Relaxed point defects in MgMoN2 (P63/mmc)

Each is one defect in a periodic cell, named by the atoms that it adds and removes. Nearby atoms may have rearranged, and its site needn't be the most stable one. Unless it was free, the lattice is the bulk crystal's, which may come from another functional.

One interstitial W atom (Mg24Mo24N48W, charge +1, atomic moments summing to 0.9 μB), loosely relaxed in HSE06:
97
Lattice="8.7278 5.039 0 0 10.078 0 0 0 10.5266" pbc="T T T"
Mg 5.799 4.992 0.002
Mg 4.316 7.479 0.005
Mg 1.475 7.585 0.003
Mg 3.065 9.84 0.015
Mg 5.867 10.04 0.014
Mg 4.665 12.558 0.008
Mg 7.319 12.658 0.006
Mg 6.947 7.416 0.087
Mg 8.692 10.398 0.093
W 2.25 2.082 0.172
N 1.472 5.884 1.368
N 4.368 5.857 1.373
N 7.264 5.855 1.363
N 0.014 8.393 1.366
N 2.927 8.354 1.381
N 5.785 8.397 1.389
N 1.412 10.835 1.383
N 4.437 10.876 1.419
N 7.254 10.94 1.39
N 5.855 13.436 1.385
N 2.968 3.404 1.466
N 8.629 8.46 1.453
Mo 7.287 14.273 2.648
Mo 1.448 4.215 2.673
Mo 4.398 4.202 2.668
Mo 0.01 6.726 2.659
Mo 2.915 6.705 2.651
Mo 5.816 6.702 2.659
Mo 8.712 6.712 2.655
Mo 1.472 9.204 2.658
Mo 4.374 9.212 2.67
Mo 7.25 9.248 2.69
Mo 5.84 11.749 2.673
Mo 2.947 11.771 2.683
N 2.927 3.368 3.948
N 1.459 5.883 3.925
N 4.372 5.872 3.928
N 7.274 5.865 3.919
N 0.006 8.391 3.927
N 2.915 8.375 3.932
N 5.81 8.377 3.939
N 8.717 8.399 3.938
N 1.471 10.907 3.925
N 4.384 10.893 3.942
N 7.282 10.928 3.94
N 5.837 13.438 3.935
Mg 1.467 2.504 5.24
Mg 0.007 5.041 5.247
Mg 7.268 7.539 5.244
Mg 0.012 10.062 5.245
Mg 2.923 5.033 5.259
Mg 5.827 5.023 5.263
Mg 4.368 7.541 5.266
Mg 1.465 7.551 5.262
Mg 2.92 10.061 5.26
Mg 5.829 10.063 5.263
Mg 4.38 12.584 5.268
Mg 7.286 12.591 5.266
N 1.474 4.206 6.562
N 4.38 4.181 6.612
N 0.009 6.719 6.607
N 2.924 6.714 6.606
N 5.808 6.696 6.604
N 8.721 6.68 6.555
N 1.468 9.217 6.608
N 4.388 9.201 6.608
N 7.263 9.233 6.586
N 2.93 11.734 6.584
N 5.854 11.738 6.608
N 7.277 14.249 6.603
Mo 7.25 5.845 7.845
Mo 8.724 8.386 7.751
Mo 4.416 10.875 7.846
Mo 2.921 3.352 7.857
Mo 1.463 5.892 7.851
Mo 4.359 5.852 7.883
Mo 0.01 8.395 7.882
Mo 2.925 8.384 7.883
Mo 5.836 8.366 7.887
Mo 1.455 10.891 7.853
Mo 7.301 10.9 7.888
Mo 5.831 13.413 7.883
N 3.007 11.686 9.032
N 1.433 4.271 9.078
N 8.634 6.672 9.062
N 4.366 4.163 9.168
N 0.017 6.747 9.156
N 2.903 6.701 9.16
N 5.786 6.671 9.154
N 1.477 9.238 9.162
N 4.417 9.198 9.156
N 7.357 9.174 9.192
N 5.876 11.711 9.153
N 7.275 14.273 9.157
Mg 0.293 3.157 10.157
Mg 0.002 0.018 10.509
Mg 2.888 5.004 10.52

One interstitial W atom (Mg24Mo24N48W), loosely relaxed in HSE06:
97
Lattice="8.7278 5.039 0 0 10.078 0 0 0 10.5266" pbc="T T T"
Mg 2.911 5.01 0.03
Mg 5.827 5.045 0.021
Mg 4.431 7.432 0.027
Mg 1.403 7.485 0.026
Mg 7.177 7.553 0.028
Mg 5.797 10.093 0.03
Mg 8.652 10.206 0.03
Mg 7.283 12.603 0.02
W 2.433 1.417 0.72
N 0.978 10.614 1.244
N 5.858 3.382 1.383
N 1.464 5.863 1.358
N 4.377 5.859 1.379
N 7.226 5.897 1.372
N 2.913 8.315 1.378
N 5.807 8.417 1.357
N 8.657 8.452 1.376
N 7.262 10.939 1.381
N 4.4 11.014 1.443
N 8.715 13.383 1.375
N 3.011 3.351 1.453
Mo 8.698 6.739 2.635
Mo 1.451 9.195 2.642
Mo 4.384 9.241 2.65
Mo 1.467 4.218 2.652
Mo 4.421 4.23 2.697
Mo 0.014 6.715 2.655
Mo 2.922 6.704 2.653
Mo 5.824 6.733 2.652
Mo 7.267 9.258 2.655
Mo 5.874 11.791 2.695
Mo 7.29 14.285 2.651
Mo 3.102 1.791 2.922
N 1.483 0.857 3.924
N 1.467 5.891 3.923
N 4.387 5.91 3.937
N 7.281 5.898 3.922
N 0.017 8.395 3.927
N 2.925 8.387 3.914
N 5.831 8.405 3.92
N 8.727 8.418 3.911
N 7.312 10.923 3.939
N 2.925 3.481 4.031
N 4.478 10.871 4.029
N 5.864 13.462 3.963
Mg 0.027 0.016 5.234
Mg 0.024 5.048 5.245
Mg 1.467 7.568 5.242
Mg 4.383 7.574 5.245
Mg 7.288 7.564 5.238
Mg 1.463 2.539 5.266
Mg 4.401 2.54 5.316
Mg 2.927 5.077 5.282
Mg 5.836 5.054 5.26
Mg 2.931 10.075 5.266
Mg 5.859 10.075 5.283
Mg 7.294 12.605 5.261
N 0.007 1.685 6.585
N 1.461 4.224 6.595
N 4.385 4.213 6.623
N 7.275 4.2 6.595
N 0.004 6.725 6.597
N 2.926 6.723 6.596
N 5.826 6.719 6.597
N 1.464 9.241 6.587
N 4.387 9.23 6.598
N 7.285 9.249 6.594
N 2.923 11.764 6.637
N 5.841 11.768 6.624
Mo 2.926 8.382 7.835
Mo 8.723 8.422 7.832
Mo 1.456 0.841 7.887
Mo 2.918 3.382 7.88
Mo 5.82 3.361 7.881
Mo 1.462 5.91 7.863
Mo 4.372 5.884 7.887
Mo 7.267 5.879 7.851
Mo 5.847 8.389 7.864
Mo 4.387 10.913 7.882
Mo 7.281 10.923 7.886
Mo 8.725 13.433 7.852
N 7.244 4.182 9.134
N 1.458 4.316 9.104
N 8.664 6.719 9.098
N 1.424 9.182 9.1
N 4.466 9.18 9.11
N 4.37 4.224 9.173
N 0 6.737 9.151
N 2.92 6.735 9.163
N 5.834 6.708 9.152
N 7.295 9.238 9.163
N 5.844 11.748 9.172
N 2.934 11.769 9.198
Mg 0.95 2.918 10.277
Mg 3 9.46 10.285
Mg 8.609 4.976 10.353
Mg 4.561 12.709 10.477

One interstitial W atom (Mg24Mo24N48W, charge -1, atomic moments summing to 0.9 μB), loosely relaxed in HSE06:
97
Lattice="8.7278 5.039 0 0 10.078 0 0 0 10.5266" pbc="T T T"
Mg 2.912 5.017 0.033
Mg 5.821 5.04 0.032
Mg 4.43 7.438 0.033
Mg 1.404 7.493 0.033
Mg 7.184 7.548 0.035
Mg 5.807 10.088 0.031
Mg 8.658 10.203 0.035
Mg 7.276 12.6 0.032
W 2.428 1.422 0.751
N 0.98 10.602 1.261
N 2.997 3.385 1.429
N 5.851 3.378 1.383
N 1.462 5.869 1.355
N 4.376 5.867 1.375
N 7.222 5.888 1.369
N 2.908 8.312 1.372
N 5.812 8.41 1.354
N 8.656 8.445 1.371
N 7.268 10.928 1.374
N 4.418 10.968 1.394
N 8.705 13.378 1.375
Mo 1.465 4.221 2.648
Mo 8.696 6.728 2.636
Mo 1.441 9.189 2.644
Mo 4.38 9.238 2.641
Mo 4.398 4.248 2.704
Mo 0.009 6.71 2.654
Mo 2.923 6.705 2.653
Mo 5.822 6.732 2.652
Mo 7.27 9.255 2.654
Mo 5.875 11.759 2.697
Mo 7.278 14.278 2.652
Mo 3.16 1.837 2.93
N 1.487 0.858 3.92
N 0 3.377 3.911
N 1.465 5.896 3.925
N 4.384 5.923 3.945
N 7.278 5.891 3.925
N 0.009 8.391 3.929
N 2.928 8.387 3.915
N 5.834 8.406 3.921
N 7.317 10.911 3.945
N 5.856 3.381 3.964
N 2.91 3.501 4.041
N 4.479 10.859 4.032
Mg 0.028 0.017 5.225
Mg 0.026 5.046 5.238
Mg 1.466 7.572 5.233
Mg 4.384 7.579 5.238
Mg 7.289 7.562 5.228
Mg 2.928 10.079 5.249
Mg 1.463 2.536 5.251
Mg 4.404 2.544 5.311
Mg 2.925 5.086 5.281
Mg 5.834 5.052 5.251
Mg 5.862 10.071 5.278
Mg 7.289 12.602 5.25
N 0.007 1.685 6.584
N 2.924 1.688 6.638
N 1.459 4.224 6.595
N 4.386 4.213 6.623
N 7.277 4.201 6.595
N 0.003 6.726 6.597
N 2.925 6.727 6.597
N 5.826 6.719 6.596
N 1.465 9.242 6.588
N 4.386 9.23 6.598
N 7.286 9.247 6.594
N 5.842 11.769 6.624
Mo 2.926 8.385 7.838
Mo 8.723 8.421 7.834
Mo 1.457 0.843 7.889
Mo 2.915 3.385 7.881
Mo 5.823 3.363 7.882
Mo 1.462 5.911 7.863
Mo 4.371 5.883 7.886
Mo 7.267 5.879 7.852
Mo 5.848 8.39 7.864
Mo 4.387 10.911 7.883
Mo 7.28 10.924 7.885
Mo 8.726 13.434 7.853
N 7.246 4.183 9.136
N 1.455 4.32 9.106
N 8.666 6.719 9.1
N 1.427 9.187 9.104
N 4.465 9.177 9.111
N 2.924 1.691 9.216
N 4.371 4.223 9.171
N 0.001 6.738 9.152
N 2.92 6.736 9.163
N 5.835 6.708 9.153
N 7.295 9.237 9.161
N 5.846 11.751 9.168
Mg 0.966 2.915 10.28
Mg 3.011 9.485 10.297
Mg 8.609 4.976 10.366
Mg 4.555 12.7 10.488

One interstitial W atom (Mg24Mo24N48W, charge +4), loosely relaxed in HSE06:
97
Lattice="8.7278 5.039 0 0 10.078 0 0 0 10.5266" pbc="T T T"
W 1.905 1.913 0.045
Mg 5.792 5.005 0.007
Mg 4.362 7.475 0.009
Mg 3.118 9.813 0.019
Mg 5.876 10.041 0.016
Mg 7.243 12.691 0.003
Mg 8.674 15.005 0.024
Mg 7.031 7.405 0.14
Mg 8.637 10.625 0.116
N 2.849 3.22 1.268
N 4.355 5.836 1.368
N 7.266 5.823 1.392
N 1.454 5.859 1.363
N 2.92 8.337 1.389
N 5.784 8.376 1.401
N 1.384 10.803 1.449
N 4.385 10.872 1.38
N 7.22 10.931 1.413
N 5.824 13.42 1.376
N 8.727 13.391 1.383
N 8.604 8.375 1.478
Mo 1.42 4.163 2.636
Mo 4.354 4.165 2.615
Mo 2.908 6.674 2.643
Mo 5.8 6.676 2.665
Mo 8.683 6.684 2.694
Mo 1.446 9.173 2.671
Mo 4.362 9.199 2.662
Mo 7.234 9.22 2.698
Mo 2.907 11.702 2.659
Mo 5.806 11.736 2.661
Mo 8.72 11.738 2.672
Mo 7.265 14.243 2.659
N 2.905 3.327 3.879
N 1.456 5.841 3.904
N 4.356 5.83 3.905
N 7.254 5.841 3.94
N 2.912 8.356 3.925
N 5.8 8.363 3.94
N 8.717 8.376 3.946
N 1.452 10.876 3.943
N 4.359 10.89 3.917
N 7.262 10.914 3.937
N 5.797 13.422 3.913
N 8.726 13.409 3.932
Mg 2.934 5.025 5.24
Mg 1.485 2.5 5.251
Mg 0.018 5.042 5.253
Mg 5.837 5.024 5.274
Mg 1.481 7.544 5.269
Mg 4.389 7.537 5.276
Mg 7.287 7.538 5.279
Mg 0.021 10.063 5.281
Mg 2.937 10.056 5.274
Mg 5.843 10.063 5.275
Mg 4.387 12.587 5.26
Mg 7.289 12.596 5.275
N 0.053 1.656 6.628
N 1.512 4.22 6.554
N 4.419 4.206 6.608
N 0.034 6.749 6.61
N 2.967 6.731 6.609
N 5.875 6.71 6.646
N 1.51 9.247 6.638
N 4.427 9.222 6.629
N 7.313 9.244 6.611
N 2.973 11.749 6.602
N 5.877 11.759 6.62
N 7.314 14.298 6.634
Mo 0.07 3.38 7.778
Mo 2.976 3.391 7.848
Mo 1.507 5.922 7.842
Mo 4.41 5.878 7.892
Mo 7.319 5.878 7.923
Mo 0.049 8.428 7.889
Mo 2.967 8.395 7.894
Mo 5.883 8.387 7.909
Mo 1.53 10.915 7.891
Mo 4.46 10.901 7.872
Mo 7.332 10.932 7.89
Mo 5.866 13.443 7.889
N 1.528 4.301 9.047
N 0.047 6.802 9.135
N 3.084 11.778 9.094
N 4.394 4.19 9.161
N 2.944 6.718 9.154
N 5.849 6.696 9.174
N 1.522 9.244 9.182
N 4.456 9.207 9.163
N 7.391 9.238 9.197
N 5.892 11.745 9.16
N 7.3 14.288 9.172
N 0.191 1.709 9.268
Mg 0.26 3.502 10.189
Mg 2.9 5.023 10.498
Mg 1.523 7.594 10.522
Mg 4.559 12.584 10.518

One interstitial W atom (Mg24Mo24N48W, charge -2), loosely relaxed in HSE06:
97
Lattice="8.7278 5.039 0 0 10.078 0 0 0 10.5266" pbc="T T T"
Mg 1.447 2.549 0.029
Mg 4.342 2.509 0.036
Mg 2.931 5.042 0.046
Mg 0.01 5.106 0.042
Mg 1.463 7.577 0.039
Mg 4.393 7.551 0.033
Mg 2.885 10.072 0.032
Mg 7.253 12.612 0.045
Mg 5.876 5.043 0.087
Mg 5.799 10.102 0.053
N 0.021 3.496 1.349
W 8.462 4.968 1.345
N 7.203 6.36 1.333
N 1.501 0.928 1.404
N 2.905 3.359 1.37
N 1.482 5.878 1.391
N 4.391 5.874 1.375
N 2.964 8.371 1.368
N 5.793 8.444 1.389
N 4.323 10.887 1.38
N 7.246 10.91 1.402
N 5.739 13.32 1.406
N 0.009 8.105 1.509
Mo 2.893 1.678 2.68
Mo 1.469 4.231 2.676
Mo 4.346 4.169 2.663
Mo 0.03 6.636 2.745
Mo 2.95 6.7 2.67
Mo 5.811 6.751 2.673
Mo 8.725 7.006 2.668
Mo 1.626 9.18 2.7
Mo 4.372 9.212 2.671
Mo 7.276 9.284 2.682
Mo 5.729 11.698 2.693
Mo 7.171 13.891 2.851
N 2.897 3.355 3.938
N 4.367 5.858 3.936
N 7.241 5.855 3.928
N 1.482 0.86 3.956
N 5.625 3.278 4.042
N 0.007 3.486 4.036
N 1.503 5.857 3.972
N 0.063 8.289 4.029
N 3.001 8.322 3.998
N 5.822 8.399 3.953
N 4.327 10.875 3.958
N 7.243 10.893 3.984
Mg 1.446 2.53 5.242
Mg 5.814 5.022 5.225
Mg 7.283 7.549 5.226
Mg 2.906 10.056 5.246
Mg 8.725 15.111 5.157
Mg 2.928 5.024 5.264
Mg 0.003 5.063 5.299
Mg 1.494 7.531 5.27
Mg 4.396 7.531 5.271
Mg 5.811 10.063 5.27
Mg 4.307 12.562 5.295
Mg 7.248 12.56 5.286
N 0.006 1.709 6.564
N 2.931 1.694 6.613
N 1.478 4.218 6.63
N 4.348 4.201 6.631
N 0.008 6.687 6.623
N 2.931 6.695 6.627
N 5.802 6.732 6.602
N 1.485 9.226 6.565
N 4.385 9.238 6.618
N 7.266 9.258 6.628
N 5.806 11.737 6.63
N 7.255 14.265 6.558
Mo 1.497 0.863 7.801
Mo 7.243 5.9 7.802
Mo 0.004 8.364 7.804
Mo 5.794 3.349 7.859
Mo 0.008 3.405 7.858
Mo 2.911 3.368 7.91
Mo 1.469 5.883 7.909
Mo 4.373 5.875 7.904
Mo 2.952 8.379 7.856
Mo 5.824 8.408 7.892
Mo 4.366 10.914 7.904
Mo 7.269 10.927 7.905
N 7.184 4.157 9.041
N 0.013 1.804 9.065
N 5.838 6.717 9.149
N 1.58 9.179 9.056
N 1.457 4.217 9.179
N 4.379 4.197 9.184
N 0.004 6.748 9.168
N 2.93 6.722 9.179
N 4.373 9.231 9.173
N 7.281 9.282 9.162
N 2.897 11.749 9.162
N 5.813 11.763 9.18
Mg 0.044 10.085 9.67
Mg 7.286 7.704 10.456
